Relaxed structures: P4/mmm FePt(001) on Cmc21 Rb2Se3(010)

8 cells of FePt(001) on 1 of Rb2Se3(010), with [1-10] along [100]; the film is strained by +2.2% and +1.2% in the plane and −1.9% along its normal. The learned potential PET-MAD placed the film on the substrate, for up to three pairs of terminations. DFT then relaxed up to 6 Å on each side of the interface, with the rest of the substrate held and the rest of the film rigid, and the same atoms of each slab alone.

The interface (32 Fe, 32 Pt, 20 Rb and 30 Se atoms), relaxed in r2SCAN+rVV10:
114
Lattice="7.8077 0 0 0 7.8804 0 0 0 53.76" pbc="T T F"
Rb 3.898 7.725 6.511
Rb 7.802 2.422 6.595
Se 1.888 5.146 7.246
Se 5.915 5.154 7.244
Se 0.001 6.529 7.717
Se 3.9 2.616 8.583
Se 2.006 1.231 9.088
Se 5.792 1.229 9.094
Rb 3.905 6.131 9.878
Rb 7.804 3.982 10.077
Rb 0 0 11.749
Rb 3.904 2.221 11.968
Se 2.034 5.165 12.674
Se 5.774 5.165 12.674
Se 3.904 6.556 13.203
Se 0 2.616 14.02
Se 1.87 1.224 14.548
Se 5.938 1.224 14.548
Rb 0 6.161 15.254
Rb 3.904 3.94 15.473
Rb 3.904 0 17.158
Rb 0 2.221 17.377
Se 1.87 5.165 18.083
Se 5.938 5.165 18.083
Se 0 6.556 18.612
Se 3.904 2.616 19.428
Se 2.034 1.224 19.957
Se 5.774 1.224 19.957
Rb 3.904 6.161 20.663
Rb 0 3.94 20.882
Rb 0 0 22.567
Rb 3.904 2.221 22.786
Se 2.034 5.165 23.492
Se 5.774 5.165 23.492
Se 3.904 6.556 24.021
Se 0 2.616 24.837
Se 1.87 1.224 25.366
Se 5.938 1.224 25.366
Rb 0 6.161 26.072
Rb 3.904 3.94 26.291
Rb 3.979 7.861 28.059
Rb 0.117 2.144 28.232
Se 5.932 5.083 28.844
Se 1.871 5.261 28.782
Se 7.761 6.493 29.437
Se 2.629 1.851 30.528
Rb 0.045 3.926 31.616
Rb 3.866 4.862 31.582
Se 3.49 0.729 32.547
Se 7.506 0.306 32.879
Pt 1.753 0.255 34.34
Pt 5.588 0.267 34.445
Pt 7.568 6.147 34.431
Pt 3.693 2.325 34.457
Pt 7.571 2.286 34.483
Pt 1.732 4.244 34.564
Pt 5.638 4.241 34.586
Pt 3.678 6.168 34.578
Fe 3.621 0.309 36.241
Fe 7.593 0.264 36.234
Fe 1.743 2.18 36.201
Fe 5.622 2.211 36.225
Fe 7.611 4.228 36.236
Fe 1.684 6.26 36.225
Fe 5.659 6.259 36.236
Fe 3.681 4.211 36.252
Pt 5.636 4.224 38.05
Pt 1.723 0.287 38.083
Pt 5.626 0.288 38.067
Pt 3.678 2.253 38.067
Pt 7.584 2.253 38.05
Pt 1.729 4.223 38.055
Pt 3.678 6.198 38.066
Pt 7.581 6.195 38.073
Fe 3.677 0.286 39.879
Fe 7.581 0.286 39.879
Fe 1.725 2.256 39.879
Fe 5.629 2.256 39.879
Fe 3.677 4.226 39.879
Fe 7.581 4.226 39.879
Fe 1.725 6.196 39.879
Fe 5.629 6.196 39.879
Pt 1.725 0.286 41.699
Pt 5.629 0.286 41.699
Pt 3.677 2.256 41.699
Pt 7.581 2.256 41.699
Pt 1.725 4.226 41.699
Pt 5.629 4.226 41.699
Pt 3.677 6.196 41.699
Pt 7.581 6.196 41.699
Fe 3.677 0.286 43.519
Fe 7.581 0.286 43.519
Fe 1.725 2.256 43.519
Fe 5.629 2.256 43.519
Fe 3.677 4.226 43.519
Fe 7.581 4.226 43.519
Fe 1.725 6.196 43.519
Fe 5.629 6.196 43.519
Pt 1.725 0.286 45.339
Pt 5.629 0.286 45.339
Pt 3.677 2.256 45.339
Pt 7.581 2.256 45.339
Pt 1.725 4.226 45.339
Pt 5.629 4.226 45.339
Pt 3.677 6.196 45.339
Pt 7.581 6.196 45.339
Fe 3.677 0.286 47.16
Fe 7.581 0.286 47.16
Fe 1.725 2.256 47.16
Fe 5.629 2.256 47.16
Fe 3.677 4.226 47.16
Fe 7.581 4.226 47.16
Fe 1.725 6.196 47.16
Fe 5.629 6.196 47.16

The strained slab of P4/mmm FePt(001) alone (32 Fe and 32 Pt atoms), relaxed in r2SCAN+rVV10:
64
Lattice="7.8077 0 0 0 7.8804 0 0 0 25.92" pbc="T T F"
Pt 1.712 0.292 6.68
Pt 5.616 0.292 6.68
Pt 3.664 2.262 6.68
Pt 7.568 2.262 6.68
Pt 1.712 4.232 6.68
Pt 5.616 4.232 6.68
Pt 3.664 6.202 6.68
Pt 7.568 6.202 6.68
Fe 3.664 0.292 8.376
Fe 7.568 0.292 8.376
Fe 1.712 2.262 8.376
Fe 5.616 2.262 8.376
Fe 3.664 4.232 8.376
Fe 7.568 4.232 8.376
Fe 1.712 6.202 8.376
Fe 5.616 6.202 8.376
Pt 1.712 0.292 10.238
Pt 5.616 0.292 10.238
Pt 3.664 2.262 10.238
Pt 7.568 2.262 10.238
Pt 1.712 4.232 10.238
Pt 5.616 4.232 10.238
Pt 3.664 6.202 10.238
Pt 7.568 6.202 10.238
Fe 3.664 0.292 12.05
Fe 7.568 0.292 12.05
Fe 1.712 2.262 12.05
Fe 5.616 2.262 12.05
Fe 3.664 4.232 12.05
Fe 7.568 4.232 12.05
Fe 1.712 6.202 12.05
Fe 5.616 6.202 12.05
Pt 1.712 0.292 13.87
Pt 5.616 0.292 13.87
Pt 3.664 2.262 13.87
Pt 7.568 2.262 13.87
Pt 1.712 4.232 13.87
Pt 5.616 4.232 13.87
Pt 3.664 6.202 13.87
Pt 7.568 6.202 13.87
Fe 3.664 0.292 15.69
Fe 7.568 0.292 15.69
Fe 1.712 2.262 15.69
Fe 5.616 2.262 15.69
Fe 3.664 4.232 15.69
Fe 7.568 4.232 15.69
Fe 1.712 6.202 15.69
Fe 5.616 6.202 15.69
Pt 1.712 0.292 17.51
Pt 5.616 0.292 17.51
Pt 3.664 2.262 17.51
Pt 7.568 2.262 17.51
Pt 1.712 4.232 17.51
Pt 5.616 4.232 17.51
Pt 3.664 6.202 17.51
Pt 7.568 6.202 17.51
Fe 3.664 0.292 19.33
Fe 7.568 0.292 19.33
Fe 1.712 2.262 19.33
Fe 5.616 2.262 19.33
Fe 3.664 4.232 19.33
Fe 7.568 4.232 19.33
Fe 1.712 6.202 19.33
Fe 5.616 6.202 19.33
